Relaxed surfaces of Mg2TaN3 (Cmc21)

Miller indices refer to the conventional cell with roughly a = 10.1 Å, b = 5.9 Å, c = 5.3 Å. A slab's termination, or an adsorbate's site, needn't be the most stable one. Unless it was free, the lattice is the bulk crystal's, which may come from another functional.

A (100) slab (12 Mg, 18 N and 6 Ta atoms), relaxed in r2SCAN:
36
Lattice="5.2588 0 0 0 5.9401 0 0 0 28.4563" pbc="T T F"
Mg 2.692 0.857 7.633
N 4.688 1.032 7.612
N 2.059 4.908 7.612
Mg 0.063 5.083 7.633
Ta 5.242 1.977 9.144
N 1.97 2.062 9.15
N 4.599 3.878 9.15
Ta 2.612 3.963 9.144
N 4.725 1.058 10.739
N 2.096 4.882 10.739
Mg 2.622 0.951 10.891
Mg 5.251 4.989 10.891
Mg 5.253 2.015 12.508
Mg 2.624 3.925 12.508
N 2.094 1.923 12.652
N 4.723 4.017 12.652
N 4.601 0.893 14.228
Ta 2.621 0.996 14.228
Ta 5.251 4.944 14.228
N 1.972 5.047 14.228
N 2.094 1.923 15.804
N 4.723 4.017 15.804
Mg 5.253 2.015 15.948
Mg 2.624 3.925 15.948
Mg 2.622 0.951 17.565
Mg 5.251 4.989 17.565
N 4.725 1.058 17.717
N 2.096 4.882 17.717
Ta 5.242 1.977 19.312
N 1.97 2.062 19.307
N 4.599 3.878 19.307
Ta 2.612 3.963 19.312
Mg 2.692 0.857 20.823
N 4.688 1.032 20.845
N 2.059 4.908 20.845
Mg 0.063 5.083 20.823
